Relaxed structures: P-3m1 SnSe2(0001) on I41/amd ScVO4(101)

7 cells of SnSe2(0001) on 3 of ScVO4(101), with [1-100] along [010]; the film is strained by +2.0% and +2.0% in the plane and −1.8% along its normal. The learned potential PET-MAD placed the film on the substrate, for up to three pairs of terminations. DFT then relaxed up to 6 Å on each side of the interface, with the rest of the substrate held and the rest of the film rigid, and the same atoms of each slab alone.

The interface (96 O, 24 Sc, 56 Se, 28 Sn and 24 V atoms), relaxed in r2SCAN+rVV10:
228
Lattice="-4.0377 5.4402 0 -8.976 -10.8804 0 0 0 53.76" pbc="T T F"
O -9.092 -8.463 6.552
O -10.742 -6.25 6.555
O -7.446 -3.023 6.552
O -9.096 -0.809 6.555
O -3.412 -0.809 6.555
O -5.799 2.417 6.552
Sc -11.709 -4.469 6.797
Sc -6.025 -4.469 6.797
Sc -4.379 0.971 6.797
O -7.74 -5.741 7.066
O -6.094 -0.301 7.066
O -0.411 -0.3 7.066
V -10.408 -7.723 7.32
O -10.142 -3.311 7.25
O -4.458 -3.311 7.25
V -8.761 -2.283 7.32
V -3.078 -2.283 7.32
O -2.812 2.129 7.25
V -7.638 -5.667 8.712
V -5.992 -0.227 8.712
V -0.308 -0.227 8.712
O -11.915 -4.625 8.803
O -6.231 -4.625 8.803
O -4.585 0.815 8.803
O -10.268 -7.62 9.051
O -8.622 -2.18 9.051
O -2.938 -2.18 9.051
O -7.46 -7.181 9.464
O -9.034 -5.056 9.466
O -5.814 -1.741 9.464
O -7.388 0.384 9.466
O -1.704 0.384 9.466
O -4.168 3.7 9.464
Sc -10.405 -3.502 9.777
Sc -4.721 -3.502 9.777
Sc -3.075 1.938 9.777
Sc -9.296 -6.899 10.879
Sc -7.65 -1.459 10.879
Sc -1.967 -1.459 10.879
O -8.277 -8.72 11.25
O -10.744 -5.398 11.25
O -5.06 -5.398 11.25
O -6.631 -3.28 11.25
O -3.414 0.042 11.25
O -4.985 2.161 11.25
O -9.463 -2.805 11.48
O -3.779 -2.805 11.48
O -2.133 2.635 11.48
O -7.797 -5.787 11.967
V -12.113 -4.772 12.033
V -6.429 -4.772 12.033
O -6.151 -0.347 11.967
O -0.468 -0.347 11.967
V -4.783 0.668 12.033
V -10.917 -8.103 13.168
O -9.549 -7.087 13.234
V -9.271 -2.662 13.168
V -3.587 -2.663 13.168
O -7.903 -1.647 13.234
O -2.219 -1.647 13.234
O -11.921 -4.629 13.721
O -6.237 -4.629 13.721
O -4.591 0.811 13.721
O -6.602 -7.488 13.979
O -9.079 -4.15 13.979
O -4.955 -2.048 13.979
O -7.433 1.29 13.979
O -1.749 1.29 13.979
O -3.309 3.392 13.979
Sc -8.075 -5.994 14.303
Sc -6.429 -0.553 14.303
Sc -0.746 -0.553 14.303
Sc -10.917 -3.884 15.438
Sc -5.234 -3.884 15.438
Sc -3.587 1.556 15.438
O -8.353 -7.829 15.762
O -9.913 -5.728 15.762
O -6.707 -2.389 15.762
O -8.267 -0.288 15.762
O -2.583 -0.288 15.762
O -5.061 3.051 15.762
O -12.755 -5.248 16.02
O -7.071 -5.248 16.02
O -5.425 0.192 16.02
O -9.443 -2.79 16.507
O -3.76 -2.79 16.507
O -2.114 2.65 16.507
V -9.722 -7.215 16.573
V -8.075 -1.775 16.573
V -2.392 -1.775 16.573
V -12.563 -5.106 17.708
V -6.88 -5.106 17.708
V -5.234 0.334 17.708
O -11.195 -4.091 17.774
O -5.511 -4.091 17.774
O -3.865 1.35 17.774
O -9.562 -7.096 18.276
O -7.915 -1.656 18.275
O -2.228 -1.654 18.273
O -6.692 -6.603 18.489
O -8.258 -4.494 18.49
O -5.042 -1.163 18.485
O -6.612 0.95 18.485
O -0.928 0.947 18.488
O -3.4 4.278 18.488
Sc -9.711 -2.989 18.861
Sc -4.021 -2.984 18.863
Sc -2.37 2.459 18.876
Sc -1.244 -0.923 19.941
Sc -8.584 -6.368 19.956
Sc -6.933 -0.925 19.955
O -7.518 -8.146 20.285
O -9.976 -4.832 20.285
O -4.286 -4.825 20.265
O -5.861 -2.703 20.264
O -2.628 0.62 20.287
O -4.205 2.748 20.288
O -10.372 -7.695 20.68
O -8.774 -2.292 20.665
O -3.042 -2.261 20.666
O -12.764 -5.252 20.944
O -7.08 -5.251 20.948
O -5.426 0.196 20.922
V -5.678 -4.212 21.027
V -4.028 1.23 21.04
V -11.365 -4.213 21.051
V -10.223 -7.584 22.403
V -2.906 -2.156 22.385
V -8.584 -2.15 22.371
O -7.196 -1.122 22.354
O -8.836 -6.555 22.484
O -1.529 -1.131 22.494
O -11.262 -4.136 22.704
O -5.555 -4.118 22.672
O -3.941 1.295 22.689
Sc -12.977 -5.41 22.992
Sc -7.27 -5.392 22.987
Sc -5.659 0.022 22.962
O -4.245 -1.43 23.138
O -6.636 1.797 23.15
O -9.928 -9.07 23.161
O -11.561 -6.872 23.163
O -5.846 -6.847 23.17
O -8.256 -3.609 23.173
Se -6.406 -4.692 25.83
Se -9.981 -3.153 25.822
Se -6.761 -0.757 25.816
Se -9.491 -7.01 25.87
Se -3.193 -2.328 25.894
Se -0.088 -0.021 25.919
Se -3.659 1.534 25.867
Sn -9.102 -1.07 27.332
Sn -8.129 -8.784 27.425
Sn -8.64 -4.934 27.404
Sn -5.441 -2.565 27.381
Sn -5.899 1.312 27.422
Sn -2.76 3.597 27.415
Sn -2.368 -0.269 27.46
Se -4.165 -4.443 28.893
Se -7.698 -2.823 28.887
Se -7.248 -6.719 28.966
Se -10.868 -5.196 28.971
Se -4.608 -0.519 28.997
Se -1.412 1.805 28.965
Se -5.001 3.377 28.985
Se -9.524 -6.989 31.941
Se -6.383 -4.657 31.941
Se -9.972 -3.103 31.941
Se -3.241 -2.326 31.941
Se -6.831 -0.772 31.941
Se -0.1 0.005 31.941
Se -3.689 1.56 31.941
Sn -8.18 -8.802 33.491
Sn -8.628 -4.916 33.491
Sn -5.486 -2.584 33.491
Sn -9.076 -1.03 33.491
Sn -2.345 -0.253 33.491
Sn -5.935 1.302 33.491
Sn -2.793 3.633 33.491
Se -7.283 -6.734 35.04
Se -10.872 -5.179 35.04
Se -4.141 -4.402 35.04
Se -7.731 -2.848 35.04
Se -4.589 -0.516 35.04
Se -1.448 1.815 35.04
Se -5.037 3.37 35.04
Se -9.524 -6.989 38.05
Se -6.383 -4.657 38.05
Se -9.972 -3.103 38.05
Se -3.241 -2.326 38.05
Se -6.831 -0.772 38.05
Se -0.1 0.005 38.05
Se -3.689 1.56 38.05
Sn -8.18 -8.802 39.6
Sn -8.628 -4.916 39.6
Sn -5.486 -2.584 39.6
Sn -9.076 -1.03 39.6
Sn -2.345 -0.253 39.6
Sn -5.935 1.302 39.6
Sn -2.793 3.633 39.6
Se -7.283 -6.734 41.15
Se -10.872 -5.179 41.15
Se -4.141 -4.402 41.15
Se -7.731 -2.848 41.15
Se -4.589 -0.516 41.15
Se -1.448 1.815 41.15
Se -5.037 3.37 41.15
Se -9.522 -6.988 44.129
Se -6.381 -4.656 44.129
Se -9.97 -3.102 44.129
Se -3.24 -2.324 44.129
Se -6.829 -0.77 44.129
Se -0.098 0.007 44.129
Se -3.688 1.561 44.129
Sn -8.175 -8.799 45.678
Sn -8.623 -4.913 45.678
Sn -5.482 -2.582 45.678
Sn -9.071 -1.027 45.678
Sn -2.34 -0.25 45.678
Sn -5.93 1.304 45.678
Sn -2.788 3.636 45.678
Se -7.279 -6.727 47.219
Se -10.868 -5.172 47.219
Se -4.137 -4.395 47.219
Se -7.727 -2.841 47.219
Se -4.585 -0.509 47.219
Se -1.444 1.822 47.219
Se -5.034 3.376 47.219

The strained slab of P-3m1 SnSe2(0001) alone (56 Se and 28 Sn atoms), relaxed in r2SCAN+rVV10:
84
Lattice="-4.0377 5.4402 0 -8.976 -10.8804 0 0 0 34.56" pbc="T T F"
Se -9.535 -6.98 6.607
Se -6.391 -4.648 6.608
Se -9.983 -3.093 6.607
Se -3.249 -2.314 6.609
Se -6.839 -0.761 6.607
Se -0.109 0.014 6.608
Se -3.695 1.567 6.609
Sn -8.187 -8.793 8.148
Sn -8.634 -4.908 8.148
Sn -5.492 -2.578 8.148
Sn -9.082 -1.023 8.148
Sn -2.353 -0.243 8.148
Sn -5.941 1.309 8.147
Sn -2.8 3.641 8.148
Se -7.289 -6.721 9.697
Se -10.88 -5.164 9.697
Se -4.148 -4.39 9.697
Se -7.737 -2.835 9.696
Se -4.597 -0.503 9.697
Se -1.455 1.83 9.697
Se -5.045 3.385 9.696
Se -9.537 -6.982 12.674
Se -6.396 -4.65 12.674
Se -9.985 -3.096 12.674
Se -3.255 -2.319 12.674
Se -6.844 -0.764 12.674
Se -0.113 0.013 12.674
Se -3.703 1.567 12.674
Sn -8.193 -8.794 14.225
Sn -8.641 -4.909 14.225
Sn -5.5 -2.577 14.225
Sn -9.089 -1.023 14.225
Sn -2.358 -0.246 14.225
Sn -5.948 1.309 14.225
Sn -2.807 3.64 14.225
Se -7.296 -6.726 15.774
Se -10.886 -5.172 15.774
Se -4.155 -4.395 15.774
Se -7.744 -2.841 15.774
Se -4.603 -0.509 15.774
Se -1.461 1.823 15.774
Se -5.051 3.377 15.774
Se -9.537 -6.982 18.784
Se -6.396 -4.65 18.784
Se -9.985 -3.096 18.784
Se -3.255 -2.319 18.784
Se -6.844 -0.764 18.784
Se -0.113 0.013 18.784
Se -3.703 1.567 18.784
Sn -8.193 -8.794 20.334
Sn -8.641 -4.909 20.334
Sn -5.5 -2.577 20.334
Sn -9.089 -1.023 20.334
Sn -2.358 -0.246 20.334
Sn -5.948 1.309 20.334
Sn -2.807 3.64 20.334
Se -7.296 -6.726 21.883
Se -10.886 -5.172 21.883
Se -4.155 -4.395 21.883
Se -7.744 -2.841 21.883
Se -4.603 -0.509 21.883
Se -1.461 1.823 21.883
Se -5.051 3.377 21.883
Se -9.536 -6.98 24.863
Se -6.394 -4.649 24.863
Se -9.984 -3.094 24.863
Se -3.253 -2.317 24.863
Se -6.842 -0.763 24.863
Se -0.111 0.014 24.863
Se -3.701 1.568 24.863
Sn -8.188 -8.792 26.412
Sn -8.636 -4.906 26.412
Sn -5.495 -2.575 26.412
Sn -9.085 -1.02 26.412
Sn -2.354 -0.243 26.412
Sn -5.943 1.311 26.412
Sn -2.802 3.643 26.412
Se -7.292 -6.72 27.953
Se -10.882 -5.165 27.953
Se -4.151 -4.388 27.953
Se -7.74 -2.834 27.953
Se -4.599 -0.502 27.953
Se -1.457 1.829 27.953
Se -5.047 3.384 27.953
